Relaxed structures from a DFT study of an adlayer of NH on Si-terminated tetragonal MoSi2(112)

They can include metastable forms and reference structures, such as a clean host or a free molecule. Learned potentials proposed many of the starting structures, and made any amorphous part.

A slab (H24Mo24N24Si60), relaxed in rev-vdW-DF2 with the first 48 atoms held:
132
Lattice="12.8556 0 0 -3.222 9.6417 0 0 0 25" pbc="T T F"
Si 3.178 3.18 6
Si 9.606 3.18 6
Si -0.039 6.394 6
Si 6.389 6.394 6
Si 3.172 9.608 6
Si 9.6 9.608 6
Si 5.609 2.397 6.673
Si 12.036 2.397 6.673
Si 2.392 5.611 6.673
Si 8.82 5.611 6.673
Si -0.825 8.825 6.673
Si 5.603 8.825 6.673
Mo 1.581 1.583 7.321
Mo 8.009 1.583 7.321
Mo 4.793 4.797 7.321
Mo 11.22 4.797 7.321
Mo 1.576 8.011 7.321
Mo 8.004 8.011 7.321
Si 3.982 0.769 7.968
Si 10.41 0.769 7.968
Si 0.765 3.983 7.968
Si 7.193 3.983 7.968
Si 3.977 7.197 7.968
Si 10.404 7.197 7.968
Si 3.196 3.199 8.641
Si 9.624 3.199 8.641
Si -0.02 6.413 8.641
Si 6.407 6.413 8.641
Si 3.191 9.627 8.641
Si 9.619 9.627 8.641
Mo 5.597 2.385 9.289
Mo 12.024 2.385 9.289
Mo 2.38 5.599 9.289
Mo 8.808 5.599 9.289
Mo -0.836 8.813 9.289
Mo 5.591 8.813 9.289
Si 1.57 1.571 9.937
Si 7.997 1.571 9.937
Si 4.781 4.785 9.937
Si 11.209 4.785 9.937
Si 1.564 7.999 9.937
Si 7.992 7.999 9.937
Si 4 0.787 10.609
Si 10.428 0.787 10.609
Si 0.784 4.001 10.609
Si 7.212 4.001 10.609
Si 3.995 7.215 10.609
Si 10.423 7.215 10.609
Mo 3.176 3.178 11.241
Mo 9.604 3.176 11.238
Mo -0.037 6.388 11.24
Mo 6.388 6.388 11.235
Mo 3.172 9.604 11.241
Mo 9.6 9.601 11.239
Si 5.566 2.343 11.883
Si 11.99 2.338 11.884
Si 8.778 5.549 11.879
Si 2.349 5.551 11.882
Si -0.862 8.766 11.883
Si 5.565 8.77 11.888
Si 1.512 1.686 12.506
Si 7.943 1.69 12.51
Si 4.729 4.908 12.512
Si 11.155 4.894 12.512
Si 1.521 8.107 12.503
Si 7.944 8.097 12.495
Mo 4.05 0.909 13.367
Mo 10.472 0.899 13.359
Mo 0.834 4.114 13.376
Mo 7.265 4.126 13.379
Mo -2.367 7.325 13.369
Mo 4.066 7.334 13.387
N 1.964 0.811 14.023
N 8.375 0.815 14.038
N -1.253 4.018 14.032
N 5.179 4.037 14.029
N 1.977 7.236 14.025
N 8.409 7.225 14.004
H 1.677 1.407 14.818
H 8.089 1.426 14.822
Si 11.88 2.442 14.829
Si 5.456 2.466 14.82
H -1.534 4.622 14.824
H 4.92 4.649 14.818
Si 2.256 5.659 14.804
Si 8.674 5.665 14.829
H 1.673 7.837 14.81
H 8.096 7.829 14.788
Si -0.973 8.876 14.816
Si 5.439 8.9 14.847
Si 5.626 0.185 15.009
Si 12.063 0.155 14.995
Si 2.411 3.373 15.025
Si 8.849 3.376 15.029
Si -0.793 6.592 15.033
Si 5.652 6.647 15.122
N 3.694 8.738 15.149
N 3.717 2.306 15.159
N 10.139 2.283 15.156
N 0.724 2.861 15.238
N 7.152 2.875 15.236
N 0.513 5.523 15.162
N 6.933 5.543 15.187
N 10.374 6.073 15.233
N -2.712 8.729 15.15
N 7.163 9.245 15.173
N 0.725 9.284 15.223
N 3.966 6.091 15.252
H 10.061 1.746 16.032
H 3.517 8.183 15.993
H 10.061 8.233 16.048
H 3.65 1.802 16.055
H 0.451 5.027 16.062
H 6.902 5.057 16.096
H 3.819 0.089 16.15
H 0.593 3.316 16.16
H 7.026 3.333 16.158
H 3.736 6.529 16.163
H 10.244 6.53 16.155
H 7.061 9.559 16.157
N 12.039 1.243 16.348
N 5.614 1.268 16.367
N 2.413 4.484 16.363
N 8.838 4.472 16.372
N -0.817 7.696 16.374
N 5.725 7.79 16.428
H 0.07 1.312 16.85
H 3.312 4.541 16.844
H 6.509 1.352 16.852
H 9.724 4.557 16.873
H 0.072 7.781 16.869
H 5.023 7.73 17.175
